Relaxed structures: AlAs0.8125Sb0.1875/AlAs0.5Sb0.5 on InP(001)

Each layer is strained to the substrate's lattice, and an alloy is one quasirandom cell.

A superlattice of the two layers (Al48As34Sb14), relaxed in r2SCAN:
96
Lattice="8.3226 0 0 0 8.3226 0 0 0 34.6882" pbc="T T T"
Al 8.322 4.127 0.643
Al 8.301 0.035 0.671
Al 4.16 4.068 0.731
Al 4.181 0.086 0.762
As 2.051 0.038 2.072
As 6.271 0.038 2.109
As 2.051 4.122 2.067
As 6.27 4.123 2.07
Al 1.99 6.241 3.392
Al 6.332 6.234 3.405
Al 2.061 2.08 3.51
Al 6.26 2.088 3.522
As 0.002 2.083 4.896
As 4.158 2.083 4.908
As 0.003 6.239 4.859
Sb 4.158 6.239 4.899
Al 0 0 6.251
Al 0.002 4.161 6.255
Al 4.161 0.095 6.391
Al 4.159 4.066 6.395
As 2.025 0.014 7.7
As 6.297 0.013 7.7
As 2.025 4.147 7.7
As 6.297 4.147 7.701
Al 1.958 2.082 9.088
Al 6.364 2.081 9.092
Al 1.975 6.24 9.072
Al 6.347 6.241 9.075
As 0.003 2.083 10.577
Sb 4.158 2.083 10.569
As 0.003 6.239 10.573
Sb 4.158 6.238 10.565
Al 0.008 0.015 11.962
Al 0 4.146 11.975
Al 4.16 4.164 12.173
Al 4.152 8.318 12.159
As 6.301 0.013 13.412
As 2.021 0.012 13.454
As 2.021 4.147 13.457
As 6.301 4.148 13.452
Al 6.267 2.058 14.837
Al 1.951 6.24 14.81
Al 6.367 6.263 14.777
Al 2.055 2.08 14.869
As 4.178 2.059 16.23
As 8.306 2.064 16.249
Sb 4.174 6.256 16.245
As 8.304 6.259 16.297
Al 8.24 4.132 17.615
Al 8.314 0.033 17.683
Al 4.265 4.053 17.695
Al 4.165 0.099 17.762
As 2.05 0.048 19.11
As 6.268 0.036 19.108
As 6.28 4.122 19.122
Sb 2.062 4.134 19.159
Al 6.316 6.249 20.45
Al 6.273 2.067 20.553
Al 1.987 6.377 20.565
Al 2.058 1.965 20.669
As 4.202 2.028 21.973
As 8.288 2.044 22.011
Sb 4.189 6.274 22.029
As 8.276 6.287 21.97
Al 8.311 4.17 23.318
Al 8.22 0.002 23.434
Al 4.165 4.019 23.43
Al 4.282 0.123 23.548
Sb 2.053 0.037 24.992
As 6.289 0.051 24.979
Sb 2.039 4.115 24.986
Sb 6.276 4.133 24.993
Al 6.248 6.375 26.418
Al 6.353 1.969 26.54
Al 2.086 6.237 26.544
Al 1.948 2.074 26.665
Sb 4.193 2.045 28.091
As 8.268 2.031 28.103
Sb 4.211 6.286 28.096
Sb 8.283 6.272 28.093
Al 8.198 4.041 29.532
Al 4.307 4.162 29.647
Al 8.312 0.103 29.656
Al 4.163 0.008 29.768
Sb 2.052 4.137 31.04
As 2.039 0.044 31.095
As 6.277 0.031 31.103
As 6.293 4.125 31.107
Al 6.365 6.247 32.443
Al 6.246 2.07 32.543
Al 1.946 6.34 32.504
Al 2.086 2.003 32.606
As 8.309 2.066 33.941
Sb 4.172 6.253 33.93
As 4.18 2.061 33.969
As 8.3 6.259 33.989
